Relaxed structures from a DFT study of these cases:
- a 2-atom Ag cluster on bare β-Si3N4(0001)
- a single Ag adatom on bare β-Si3N4(0001)
- a 3-atom Ag cluster on bare β-Si3N4(0001)
- a 4-atom Ag cluster on bare β-Si3N4(0001)
- a 5-atom Ag cluster on bare β-Si3N4(0001)
- a 6-atom Ag cluster on bare β-Si3N4(0001)

They can include metastable forms and reference structures, such as a clean host or a free molecule. Learned potentials proposed many of the starting structures, and made any amorphous part.

A slab (Ag3H18N60Si45, net moment 1 μB), relaxed in PBEsol with the first 60 atoms held:
126
Lattice="13.1581 0 0 -6.5791 11.3953 0 0 0 25.8" pbc="T T F"
H 10.907 0.976 2
H 6.859 1.36 2
H 1.971 1.461 2
H 4.328 4.775 2
H 0.28 5.159 2
H 8.55 5.26 2
H -2.251 8.573 2
H 6.859 8.957 2
H 1.971 9.058 2
H 4.547 1.866 2.36
H -0.658 2.726 2.36
H 9.269 3.005 2.36
H -2.032 5.664 2.36
H 5.922 6.525 2.36
H 2.69 6.803 2.36
H 4.547 9.463 2.36
H -0.657 10.323 2.36
H -3.889 10.601 2.36
N 8.772 0 3.197
Si 10.487 0.212 3.197
Si 7.731 1.379 3.197
Si 1.52 2.207 3.197
N -0.204 2.392 3.197
N 4.609 2.426 3.197
N 8.752 2.779 3.197
N 2.193 3.798 3.197
Si 3.908 4.011 3.197
Si 1.152 5.177 3.197
Si 8.099 6.006 3.197
N -1.97 6.225 3.197
N 6.376 6.19 3.197
N 2.173 6.577 3.197
N -4.386 7.597 3.197
Si -2.672 7.809 3.197
Si 7.731 8.975 3.197
Si 1.52 9.804 3.197
N -0.204 9.989 3.197
N 4.609 10.023 3.197
N -4.406 10.375 3.197
N 4.386 0 4.649
N 10.985 1.02 4.649
N 1.97 1.372 4.649
N 6.782 1.406 4.649
Si 5.059 1.591 4.649
Si -1.152 2.42 4.649
Si 9.251 3.586 4.649
N -2.193 3.798 4.649
N 4.406 4.818 4.649
N 0.203 5.205 4.649
N 8.549 5.171 4.649
Si -1.52 5.39 4.649
Si 5.427 6.218 4.649
Si 2.672 7.384 4.649
N 4.386 7.597 4.649
N -2.173 8.617 4.649
N 1.97 8.969 4.649
N 6.782 9.003 4.649
Si 5.059 9.188 4.649
Si -1.152 10.017 4.649
Si -3.908 11.183 4.649
Si 10.488 0.191 6.077
Si 7.726 1.398 6.126
Si 1.491 2.206 6.077
N -0.229 2.357 6.115
N 4.633 2.415 6.113
N 8.749 2.794 6.096
N 2.18 3.804 6.139
Si 3.91 3.988 6.075
Si 1.163 5.216 6.084
Si 8.075 6.001 6.101
N -1.92 6.22 6.123
N 6.348 6.165 6.122
N 2.162 6.628 6.129
N -4.377 7.598 6.125
Si -2.656 7.787 6.081
Si 7.743 8.989 6.077
Si 1.491 9.798 6.086
N -0.238 9.948 6.127
N 4.648 10.015 6.117
N -4.428 10.416 6.119
N 2.181 11.388 6.135
N 10.902 1.042 7.542
N 4.305 4.847 7.535
N 8.603 5.213 7.532
N 6.803 8.887 7.547
N 2.016 1.438 7.556
N 6.817 1.404 7.605
Si 5.084 1.559 7.603
Si -1.161 2.394 7.633
Si 9.256 3.587 7.573
N -2.177 3.792 7.576
N 0.226 5.16 7.566
Si -1.51 5.371 7.626
Si 5.424 6.206 7.638
N 4.398 7.598 7.629
N -2.226 8.59 7.58
N 2.015 9.037 7.569
Si 5.077 9.193 7.648
Si -3.922 11.197 7.644
N -2.2 11.377 7.595
Si 2.677 7.416 7.659
Si -1.16 9.994 7.659
Si 1.333 2.376 8.799
Si 3.854 3.845 8.832
Si 1.37 5.284 8.817
Si -2.774 7.554 8.809
Si -5.199 9.043 8.78
Si 1.35 10.013 8.808
Si 3.841 11.372 8.781
N 4.492 2.35 9.016
N 8.808 2.829 9.026
Si 8.03 5.922 9.047
Si 7.739 1.524 9.148
N -0.256 2.412 9.066
N 6.348 5.988 9.06
N -2.01 6.132 9.094
N 2.21 6.628 9.084
N -0.246 10.001 9.081
N 4.671 10.017 9.057
N -4.408 10.42 9.06
N 8.785 0.026 9.285
N 2.174 3.821 9.314
N 8.732 7.588 9.272
Ag 6.329 3.909 9.78
Ag 9.678 4.544 10.198
Ag 6.005 1.349 10.751

A slab (Ag3H18N60Si45, net moment 1 μB), relaxed in rev-vdW-DF2 with the first 60 atoms held:
126
Lattice="13.1581 0 0 -6.5791 11.3953 0 0 0 25.8" pbc="T T F"
H 10.907 0.976 2
H 6.859 1.36 2
H 1.971 1.461 2
H 4.328 4.775 2
H 0.28 5.159 2
H 8.55 5.26 2
H -2.251 8.573 2
H 6.859 8.957 2
H 1.971 9.058 2
H 4.547 1.866 2.36
H -0.658 2.726 2.36
H 9.269 3.005 2.36
H -2.032 5.664 2.36
H 5.922 6.525 2.36
H 2.69 6.803 2.36
H 4.547 9.463 2.36
H -0.657 10.323 2.36
H -3.889 10.601 2.36
N 8.772 0 3.197
Si 10.487 0.212 3.197
Si 7.731 1.379 3.197
Si 1.52 2.207 3.197
N -0.204 2.392 3.197
N 4.609 2.426 3.197
N 8.752 2.779 3.197
N 2.193 3.798 3.197
Si 3.908 4.011 3.197
Si 1.152 5.177 3.197
Si 8.099 6.006 3.197
N -1.97 6.225 3.197
N 6.376 6.19 3.197
N 2.173 6.577 3.197
N -4.386 7.597 3.197
Si -2.672 7.809 3.197
Si 7.731 8.975 3.197
Si 1.52 9.804 3.197
N -0.204 9.989 3.197
N 4.609 10.023 3.197
N -4.406 10.375 3.197
N 4.386 0 4.649
N 10.985 1.02 4.649
N 1.97 1.372 4.649
N 6.782 1.406 4.649
Si 5.059 1.591 4.649
Si -1.152 2.42 4.649
Si 9.251 3.586 4.649
N -2.193 3.798 4.649
N 4.406 4.818 4.649
N 0.203 5.205 4.649
N 8.549 5.171 4.649
Si -1.52 5.39 4.649
Si 5.427 6.218 4.649
Si 2.672 7.384 4.649
N 4.386 7.597 4.649
N -2.173 8.617 4.649
N 1.97 8.969 4.649
N 6.782 9.003 4.649
Si 5.059 9.188 4.649
Si -1.152 10.017 4.649
Si -3.908 11.183 4.649
Si 10.49 0.19 6.083
Si 7.724 1.399 6.133
Si 1.489 2.206 6.084
N -0.232 2.358 6.123
N 4.637 2.415 6.119
N 8.747 2.798 6.104
N 2.183 3.803 6.139
Si 3.914 3.989 6.082
Si 1.163 5.215 6.089
Si 8.075 5.997 6.109
N -1.921 6.219 6.127
N 6.346 6.161 6.128
N 2.163 6.627 6.133
N -4.378 7.597 6.126
Si -2.656 7.787 6.085
Si 7.744 8.99 6.084
Si 1.49 9.798 6.091
N -0.239 9.95 6.132
N 4.651 10.013 6.123
N -4.427 10.419 6.126
N 2.181 11.389 6.136
N 4.305 4.843 7.549
N 10.902 1.034 7.554
N 2.007 1.442 7.571
N 6.817 1.401 7.621
Si 5.084 1.565 7.619
Si -1.168 2.391 7.644
Si 9.254 3.589 7.588
N -2.179 3.794 7.588
N 0.228 5.161 7.575
N 8.599 5.215 7.551
Si -1.508 5.374 7.637
N 4.398 7.598 7.635
N -2.229 8.593 7.585
N 6.812 8.893 7.561
N 2.012 9.035 7.576
N -2.2 11.381 7.606
Si 5.424 6.204 7.651
Si 2.676 7.417 7.666
Si 5.085 9.192 7.658
Si -1.162 9.993 7.667
Si -3.924 11.204 7.656
Si 1.325 2.358 8.836
Si -2.75 7.571 8.843
Si -5.209 9.051 8.817
Si 1.352 9.985 8.84
Si 3.854 11.377 8.815
Si 3.842 3.846 8.851
Si 1.348 5.291 8.851
N 4.493 2.359 9.03
N 8.813 2.814 9.036
N -0.269 2.408 9.086
Si 8.032 5.935 9.065
N 6.351 6.015 9.078
N -1.994 6.142 9.105
N 2.211 6.627 9.096
N -0.248 9.988 9.094
N 4.676 10.012 9.074
N -4.406 10.427 9.078
Si 7.744 1.513 9.159
N 8.787 0.011 9.298
N 2.16 3.82 9.328
N 8.745 7.597 9.289
Ag 6.318 3.917 9.87
Ag 9.645 4.519 10.298
Ag 6.095 1.322 10.889

A slab (Ag3H18N60Si45, net moment 1 μB), relaxed in PBEsol with the first 60 atoms held:
126
Lattice="13.1581 0 0 -6.5791 11.3953 0 0 0 25.8" pbc="T T F"
H 10.907 0.976 2
H 6.859 1.36 2
H 1.971 1.461 2
H 4.328 4.775 2
H 0.28 5.159 2
H 8.55 5.26 2
H -2.251 8.573 2
H 6.859 8.957 2
H 1.971 9.058 2
H 4.547 1.866 2.36
H -0.658 2.726 2.36
H 9.269 3.005 2.36
H -2.032 5.664 2.36
H 5.922 6.525 2.36
H 2.69 6.803 2.36
H 4.547 9.463 2.36
H -0.657 10.323 2.36
H -3.889 10.601 2.36
N 8.772 0 3.197
Si 10.487 0.212 3.197
Si 7.731 1.379 3.197
Si 1.52 2.207 3.197
N -0.204 2.392 3.197
N 4.609 2.426 3.197
N 8.752 2.779 3.197
N 2.193 3.798 3.197
Si 3.908 4.011 3.197
Si 1.152 5.177 3.197
Si 8.099 6.006 3.197
N -1.97 6.225 3.197
N 6.376 6.19 3.197
N 2.173 6.577 3.197
N -4.386 7.597 3.197
Si -2.672 7.809 3.197
Si 7.731 8.975 3.197
Si 1.52 9.804 3.197
N -0.204 9.989 3.197
N 4.609 10.023 3.197
N -4.406 10.375 3.197
N 4.386 0 4.649
N 10.985 1.02 4.649
N 1.97 1.372 4.649
N 6.782 1.406 4.649
Si 5.059 1.591 4.649
Si -1.152 2.42 4.649
Si 9.251 3.586 4.649
N -2.193 3.798 4.649
N 4.406 4.818 4.649
N 0.203 5.205 4.649
N 8.549 5.171 4.649
Si -1.52 5.39 4.649
Si 5.427 6.218 4.649
Si 2.672 7.384 4.649
N 4.386 7.597 4.649
N -2.173 8.617 4.649
N 1.97 8.969 4.649
N 6.782 9.003 4.649
Si 5.059 9.188 4.649
Si -1.152 10.017 4.649
Si -3.908 11.183 4.649
N 8.771 0.007 6.137
Si 10.496 0.2 6.079
Si 7.732 1.408 6.086
Si 1.502 2.212 6.08
N -0.23 2.353 6.116
N 4.649 2.415 6.113
N 8.74 2.82 6.122
N 2.191 3.806 6.123
Si 3.928 3.988 6.117
Si 1.164 5.198 6.084
Si 8.079 6.006 6.078
N -1.927 6.211 6.125
N 6.359 6.179 6.112
N 2.155 6.624 6.117
N -4.383 7.598 6.144
Si -2.648 7.785 6.083
Si 7.749 9.005 6.079
Si 1.49 9.809 6.079
N -0.232 9.951 6.12
N 4.655 10.025 6.12
N -4.421 10.419 6.121
N 6.791 1.321 7.55
N 2.04 1.443 7.544
N 4.388 0.002 7.596
N 10.92 1.021 7.563
Si 9.261 3.59 7.648
N -2.182 3.788 7.607
N 4.345 4.828 7.565
N 0.242 5.14 7.566
N 8.598 5.223 7.556
Si 5.394 6.191 7.598
Si 2.658 7.405 7.631
N 4.387 7.607 7.607
N -2.253 8.634 7.556
N 6.812 8.938 7.563
N 2.039 9.049 7.553
Si 5.083 9.18 7.613
Si -1.168 10.017 7.645
Si -3.903 11.217 7.644
Si 5.04 1.612 7.661
Si -1.135 2.407 7.655
Si -1.492 5.375 7.652
Si 10.399 0.006 8.807
Si 7.908 1.469 8.814
Si 1.385 2.405 8.792
Si 1.412 5.25 8.812
Si 7.946 6.171 8.799
Si -2.695 7.579 8.811
Si -5.185 9.075 8.805
Si 1.324 9.929 8.825
N 6.342 6.213 9.035
N -0.209 2.358 9.055
N 4.627 2.415 9.057
N 8.781 2.8 9.064
Si 4.038 3.956 9.098
N -1.963 6.172 9.069
N 2.165 6.662 9.061
N -0.264 9.963 9.073
N 4.607 9.991 9.063
N -4.374 10.434 9.071
N 8.741 -0.001 9.306
N 2.216 3.818 9.295
N -4.377 7.608 9.3
Ag 4.762 5.817 10.592
Ag 4.152 8.497 10.551
Ag 3.728 7.051 12.673

A slab (Ag3H18N60Si45, net moment 1 μB), relaxed in rev-vdW-DF2 with the first 60 atoms held:
126
Lattice="13.1581 0 0 -6.5791 11.3953 0 0 0 25.8" pbc="T T F"
H 10.907 0.976 2
H 6.859 1.36 2
H 1.971 1.461 2
H 4.328 4.775 2
H 0.28 5.159 2
H 8.55 5.26 2
H -2.251 8.573 2
H 6.859 8.957 2
H 1.971 9.058 2
H 4.547 1.866 2.36
H -0.658 2.726 2.36
H 9.269 3.005 2.36
H -2.032 5.664 2.36
H 5.922 6.525 2.36
H 2.69 6.803 2.36
H 4.547 9.463 2.36
H -0.657 10.323 2.36
H -3.889 10.601 2.36
N 8.772 0 3.197
Si 10.487 0.212 3.197
Si 7.731 1.379 3.197
Si 1.52 2.207 3.197
N -0.204 2.392 3.197
N 4.609 2.426 3.197
N 8.752 2.779 3.197
N 2.193 3.798 3.197
Si 3.908 4.011 3.197
Si 1.152 5.177 3.197
Si 8.099 6.006 3.197
N -1.97 6.225 3.197
N 6.376 6.19 3.197
N 2.173 6.577 3.197
N -4.386 7.597 3.197
Si -2.672 7.809 3.197
Si 7.731 8.975 3.197
Si 1.52 9.804 3.197
N -0.204 9.989 3.197
N 4.609 10.023 3.197
N -4.406 10.375 3.197
N 4.386 0 4.649
N 10.985 1.02 4.649
N 1.97 1.372 4.649
N 6.782 1.406 4.649
Si 5.059 1.591 4.649
Si -1.152 2.42 4.649
Si 9.251 3.586 4.649
N -2.193 3.798 4.649
N 4.406 4.818 4.649
N 0.203 5.205 4.649
N 8.549 5.171 4.649
Si -1.52 5.39 4.649
Si 5.427 6.218 4.649
Si 2.672 7.384 4.649
N 4.386 7.597 4.649
N -2.173 8.617 4.649
N 1.97 8.969 4.649
N 6.782 9.003 4.649
Si 5.059 9.188 4.649
Si -1.152 10.017 4.649
Si -3.908 11.183 4.649
N 8.771 0.005 6.132
Si 10.497 0.197 6.084
Si 7.732 1.408 6.092
Si 1.501 2.212 6.086
N -0.232 2.354 6.122
N 4.65 2.414 6.12
N 8.741 2.82 6.127
N 2.193 3.806 6.125
Si 3.932 3.989 6.125
Si 1.164 5.2 6.09
Si 8.077 6.005 6.084
N -1.927 6.209 6.13
N 6.355 6.178 6.118
N 2.156 6.627 6.123
N -4.383 7.598 6.138
Si -2.648 7.783 6.089
Si 7.749 9.006 6.085
Si 1.489 9.807 6.085
N -0.233 9.95 6.125
N 4.655 10.021 6.127
N -4.421 10.42 6.126
N 4.386 -0.001 7.599
N 10.915 1.018 7.573
N 6.797 1.326 7.562
N 2.033 1.444 7.558
N -2.184 3.787 7.615
N 4.351 4.818 7.583
N 0.244 5.139 7.577
N 8.592 5.226 7.567
Si 5.393 6.188 7.611
Si 2.655 7.407 7.644
N 4.386 7.606 7.619
N -2.249 8.625 7.568
N 6.817 8.941 7.575
N 2.032 9.05 7.568
Si 5.087 9.18 7.625
Si 5.046 1.607 7.67
Si -1.141 2.401 7.664
Si 9.257 3.595 7.658
Si -1.488 5.374 7.661
Si -1.172 10.012 7.654
Si -3.907 11.219 7.654
Si 10.413 0.017 8.841
Si 7.894 1.476 8.849
Si 1.378 2.386 8.826
Si 1.397 5.25 8.844
Si 7.954 6.157 8.835
Si -2.68 7.587 8.846
Si -5.198 9.078 8.84
Si 1.323 9.923 8.853
N 6.347 6.229 9.046
N -0.221 2.349 9.073
N 4.627 2.402 9.074
N 8.779 2.805 9.08
Si 4.041 3.944 9.122
N -1.959 6.168 9.084
N 2.165 6.659 9.075
N -0.268 9.969 9.088
N 4.616 9.995 9.076
N -4.37 10.433 9.086
N 8.743 0.002 9.318
N 2.211 3.811 9.307
N -4.373 7.608 9.314
Ag 4.779 5.785 10.675
Ag 4.216 8.514 10.651
Ag 3.743 7.043 12.789

A slab (Ag4H18N60Si45, net moment 2 μB), relaxed in r2SCAN+rVV10 with the first 60 atoms held:
127
Lattice="13.1581 0 0 -6.5791 11.3953 0 0 0 25.8" pbc="T T F"
H 10.907 0.976 2
H 6.859 1.36 2
H 1.971 1.461 2
H 4.328 4.775 2
H 0.28 5.159 2
H 8.55 5.26 2
H -2.251 8.573 2
H 6.859 8.957 2
H 1.971 9.058 2
H 4.547 1.866 2.36
H -0.658 2.726 2.36
H 9.269 3.005 2.36
H -2.032 5.664 2.36
H 5.922 6.525 2.36
H 2.69 6.803 2.36
H 4.547 9.463 2.36
H -0.657 10.323 2.36
H -3.889 10.601 2.36
N 8.772 0 3.197
Si 10.487 0.212 3.197
Si 7.731 1.379 3.197
Si 1.52 2.207 3.197
N -0.204 2.392 3.197
N 4.609 2.426 3.197
N 8.752 2.779 3.197
N 2.193 3.798 3.197
Si 3.908 4.011 3.197
Si 1.152 5.177 3.197
Si 8.099 6.006 3.197
N -1.97 6.225 3.197
N 6.376 6.19 3.197
N 2.173 6.577 3.197
N -4.386 7.597 3.197
Si -2.672 7.809 3.197
Si 7.731 8.975 3.197
Si 1.52 9.804 3.197
N -0.204 9.989 3.197
N 4.609 10.023 3.197
N -4.406 10.375 3.197
N 4.386 0 4.649
N 10.985 1.02 4.649
N 1.97 1.372 4.649
N 6.782 1.406 4.649
Si 5.059 1.591 4.649
Si -1.152 2.42 4.649
Si 9.251 3.586 4.649
N -2.193 3.798 4.649
N 4.406 4.818 4.649
N 0.203 5.205 4.649
N 8.549 5.171 4.649
Si -1.52 5.39 4.649
Si 5.427 6.218 4.649
Si 2.672 7.384 4.649
N 4.386 7.597 4.649
N -2.173 8.617 4.649
N 1.97 8.969 4.649
N 6.782 9.003 4.649
Si 5.059 9.188 4.649
Si -1.152 10.017 4.649
Si -3.908 11.183 4.649
Si 10.496 0.186 6.069
Si 7.748 1.407 6.094
Si 1.492 2.215 6.067
N -0.229 2.363 6.111
N 4.625 2.418 6.097
N 8.758 2.805 6.101
N 2.184 3.808 6.12
Si 3.916 3.995 6.092
Si 1.164 5.206 6.073
Si 8.082 5.986 6.126
N -1.918 6.216 6.119
N 6.359 6.179 6.094
N 2.157 6.621 6.12
N -4.374 7.589 6.128
Si -2.653 7.779 6.076
Si 7.751 8.985 6.07
Si 1.48 9.803 6.074
N -0.242 9.956 6.125
N 4.642 10.011 6.109
N -4.418 10.411 6.11
N 2.188 11.382 6.128
N 10.92 1.016 7.535
N 2.028 1.446 7.536
N 6.81 1.379 7.54
N 4.362 4.81 7.538
N 6.813 8.93 7.535
N 4.373 0.005 7.601
Si 5.08 1.591 7.571
Si -1.173 2.398 7.63
Si 9.257 3.601 7.605
N -2.178 3.802 7.581
N 0.251 5.18 7.565
N 8.532 5.195 7.596
Si -1.498 5.381 7.643
Si 5.417 6.218 7.566
Si 2.673 7.413 7.622
N 4.375 7.611 7.575
N -2.237 8.607 7.563
N 1.944 9.002 7.567
Si 5.092 9.189 7.626
Si -1.199 10.002 7.626
Si -3.933 11.209 7.63
Si 1.332 2.372 8.77
Si 1.399 5.231 8.803
Si -2.763 7.548 8.797
Si -5.187 9.04 8.772
Si 1.335 9.977 8.808
Si 3.851 11.365 8.774
Si 7.781 1.465 9.008
N -0.248 2.376 9.036
N 4.627 2.405 9.011
N 8.867 2.701 8.983
Si 3.975 3.952 9.025
N 6.312 6.23 9
N 4.63 9.983 9.035
N -4.417 10.429 9.035
Si 7.97 5.939 9.139
N -1.948 6.183 9.056
N 2.262 6.586 9.072
N -0.271 10.054 9.073
N 2.191 3.782 9.253
N 8.752 7.603 9.254
N 2.201 11.372 9.261
Ag 6.446 3.76 10.022
Ag 5.732 0.706 10.229
Ag 4.382 6.109 10.215
Ag 9.049 4.427 10.644

A slab (Ag4H18N60Si45, net moment 2 μB), relaxed in r2SCAN+rVV10 with the first 60 atoms held:
127
Lattice="13.1581 0 0 -6.5791 11.3953 0 0 0 25.8" pbc="T T F"
H 10.907 0.976 2
H 6.859 1.36 2
H 1.971 1.461 2
H 4.328 4.775 2
H 0.28 5.159 2
H 8.55 5.26 2
H -2.251 8.573 2
H 6.859 8.957 2
H 1.971 9.058 2
H 4.547 1.866 2.36
H -0.658 2.726 2.36
H 9.269 3.005 2.36
H -2.032 5.664 2.36
H 5.922 6.525 2.36
H 2.69 6.803 2.36
H 4.547 9.463 2.36
H -0.657 10.323 2.36
H -3.889 10.601 2.36
N 8.772 0 3.197
Si 10.487 0.212 3.197
Si 7.731 1.379 3.197
Si 1.52 2.207 3.197
N -0.204 2.392 3.197
N 4.609 2.426 3.197
N 8.752 2.779 3.197
N 2.193 3.798 3.197
Si 3.908 4.011 3.197
Si 1.152 5.177 3.197
Si 8.099 6.006 3.197
N -1.97 6.225 3.197
N 6.376 6.19 3.197
N 2.173 6.577 3.197
N -4.386 7.597 3.197
Si -2.672 7.809 3.197
Si 7.731 8.975 3.197
Si 1.52 9.804 3.197
N -0.204 9.989 3.197
N 4.609 10.023 3.197
N -4.406 10.375 3.197
N 4.386 0 4.649
N 10.985 1.02 4.649
N 1.97 1.372 4.649
N 6.782 1.406 4.649
Si 5.059 1.591 4.649
Si -1.152 2.42 4.649
Si 9.251 3.586 4.649
N -2.193 3.798 4.649
N 4.406 4.818 4.649
N 0.203 5.205 4.649
N 8.549 5.171 4.649
Si -1.52 5.39 4.649
Si 5.427 6.218 4.649
Si 2.672 7.384 4.649
N 4.386 7.597 4.649
N -2.173 8.617 4.649
N 1.97 8.969 4.649
N 6.782 9.003 4.649
Si 5.059 9.188 4.649
Si -1.152 10.017 4.649
Si -3.908 11.183 4.649
Si 10.497 0.176 6.066
Si 7.747 1.399 6.07
Si 1.492 2.215 6.063
N -0.233 2.354 6.117
N 4.648 2.428 6.106
N 8.742 2.817 6.113
N 2.179 3.8 6.127
Si 3.91 3.993 6.07
Si 1.15 5.211 6.118
Si 8.075 6.011 6.071
N -1.952 6.211 6.102
N 6.352 6.158 6.11
N 2.168 6.607 6.11
N -4.385 7.604 6.129
Si -2.652 7.795 6.104
Si 7.747 9.002 6.073
Si 1.495 9.795 6.102
N -0.224 9.979 6.1
N 4.65 10.01 6.114
N -4.418 10.417 6.113
N 2.196 11.392 6.124
N 10.913 1.004 7.545
N 6.814 1.343 7.538
N 1.996 1.428 7.532
N 4.314 4.842 7.535
N 8.608 5.238 7.541
N 6.819 8.954 7.547
N 4.374 0.03 7.57
Si 5.084 1.606 7.63
Si -1.184 2.374 7.608
Si 9.234 3.606 7.638
N 10.966 3.77 7.608
N 0.213 5.184 7.581
Si -1.522 5.365 7.582
Si 5.416 6.199 7.632
Si 2.689 7.394 7.603
N 4.401 7.596 7.586
N -2.205 8.632 7.559
N 1.984 9.002 7.563
Si 5.087 9.173 7.634
Si -1.176 10.049 7.577
Si -3.909 11.21 7.625
Si 7.969 1.434 8.777
Si 1.376 2.369 8.777
Si 3.834 3.789 8.771
Si 7.931 6.193 8.774
Si -5.206 9.076 8.8
Si 3.859 11.349 8.792
N -2.134 6.173 8.95
N -0.233 2.3 9.036
N 4.629 2.418 9.028
N 8.765 2.805 9.041
N 6.348 6.168 9.029
N 2.228 6.549 9.007
Si -2.643 7.758 9.01
Si 1.42 9.802 9.008
N -0.209 10.147 8.97
N -4.378 10.432 9.046
Si 1.116 5.287 9.103
N 4.645 9.975 9.051
N 2.182 3.796 9.252
N 8.749 7.629 9.264
N 2.208 11.393 9.262
Ag -0.68 3.986 10.399
Ag -0.586 6.587 10.528
Ag -1.361 9.185 10.546
Ag 1.822 7.993 10.576

A slab (Ag4H18N60Si45, net moment 2 μB), relaxed in r2SCAN+rVV10 with the first 60 atoms held:
127
Lattice="13.1581 0 0 -6.5791 11.3953 0 0 0 25.8" pbc="T T F"
H 10.907 0.976 2
H 6.859 1.36 2
H 1.971 1.461 2
H 4.328 4.775 2
H 0.28 5.159 2
H 8.55 5.26 2
H -2.251 8.573 2
H 6.859 8.957 2
H 1.971 9.058 2
H 4.547 1.866 2.36
H -0.658 2.726 2.36
H 9.269 3.005 2.36
H -2.032 5.664 2.36
H 5.922 6.525 2.36
H 2.69 6.803 2.36
H 4.547 9.463 2.36
H -0.657 10.323 2.36
H -3.889 10.601 2.36
N 8.772 0 3.197
Si 10.487 0.212 3.197
Si 7.731 1.379 3.197
Si 1.52 2.207 3.197
N -0.204 2.392 3.197
N 4.609 2.426 3.197
N 8.752 2.779 3.197
N 2.193 3.798 3.197
Si 3.908 4.011 3.197
Si 1.152 5.177 3.197
Si 8.099 6.006 3.197
N -1.97 6.225 3.197
N 6.376 6.19 3.197
N 2.173 6.577 3.197
N -4.386 7.597 3.197
Si -2.672 7.809 3.197
Si 7.731 8.975 3.197
Si 1.52 9.804 3.197
N -0.204 9.989 3.197
N 4.609 10.023 3.197
N -4.406 10.375 3.197
N 4.386 0 4.649
N 10.985 1.02 4.649
N 1.97 1.372 4.649
N 6.782 1.406 4.649
Si 5.059 1.591 4.649
Si -1.152 2.42 4.649
Si 9.251 3.586 4.649
N -2.193 3.798 4.649
N 4.406 4.818 4.649
N 0.203 5.205 4.649
N 8.549 5.171 4.649
Si -1.52 5.39 4.649
Si 5.427 6.218 4.649
Si 2.672 7.384 4.649
N 4.386 7.597 4.649
N -2.173 8.617 4.649
N 1.97 8.969 4.649
N 6.782 9.003 4.649
Si 5.059 9.188 4.649
Si -1.152 10.017 4.649
Si -3.908 11.183 4.649
N 8.758 0.002 6.127
Si 10.489 0.195 6.07
Si 7.728 1.413 6.118
Si 1.496 2.212 6.071
N -0.227 2.36 6.11
N 4.628 2.412 6.102
N 8.747 2.809 6.11
N 2.194 3.806 6.128
Si 3.927 3.996 6.104
Si 1.168 5.204 6.073
Si 8.074 5.997 6.101
N -1.929 6.211 6.114
N 6.355 6.181 6.1
N 2.161 6.619 6.113
N -4.383 7.594 6.124
Si -2.661 7.773 6.066
Si 7.747 8.997 6.07
Si 1.492 9.812 6.063
N -0.233 9.951 6.117
N 4.648 10.026 6.106
N -4.416 10.414 6.113
N 10.892 1.045 7.535
N 2.029 1.439 7.541
N 0.239 5.156 7.547
N -2.245 8.6 7.544
N 6.814 8.94 7.538
N 1.997 9.025 7.531
N 6.792 1.385 7.581
Si 5.057 1.566 7.582
Si -1.163 2.4 7.632
Si 9.268 3.596 7.603
N -2.179 3.798 7.587
N 4.374 4.833 7.559
N 8.564 5.204 7.562
Si -1.493 5.375 7.634
Si 5.403 6.251 7.577
Si 2.67 7.412 7.625
N 4.374 7.628 7.57
Si 5.084 9.203 7.63
Si -1.184 9.971 7.608
Si -3.924 11.202 7.638
N -2.192 11.366 7.608
Si 1.352 2.395 8.774
Si 1.373 5.278 8.8
Si -2.72 7.55 8.792
Si -5.189 9.031 8.777
Si 1.377 9.966 8.777
Si 3.834 11.387 8.771
N 4.444 2.374 8.949
N -0.231 2.369 9.029
N 8.805 2.753 9.007
Si 3.937 3.958 9.008
Si 7.999 6.004 9.006
N 6.37 6.349 8.97
N 2.202 6.634 9.046
N -0.232 9.895 9.036
N 4.628 10.016 9.028
N -4.391 10.401 9.041
Si 7.694 1.489 9.105
N -1.935 6.176 9.051
N 2.171 3.831 9.264
N -4.371 7.594 9.262
N 2.181 11.394 9.252
Ag 5.899 0.179 10.402
Ag 5.991 2.778 10.534
Ag 5.228 5.378 10.548
Ag 8.392 4.196 10.574
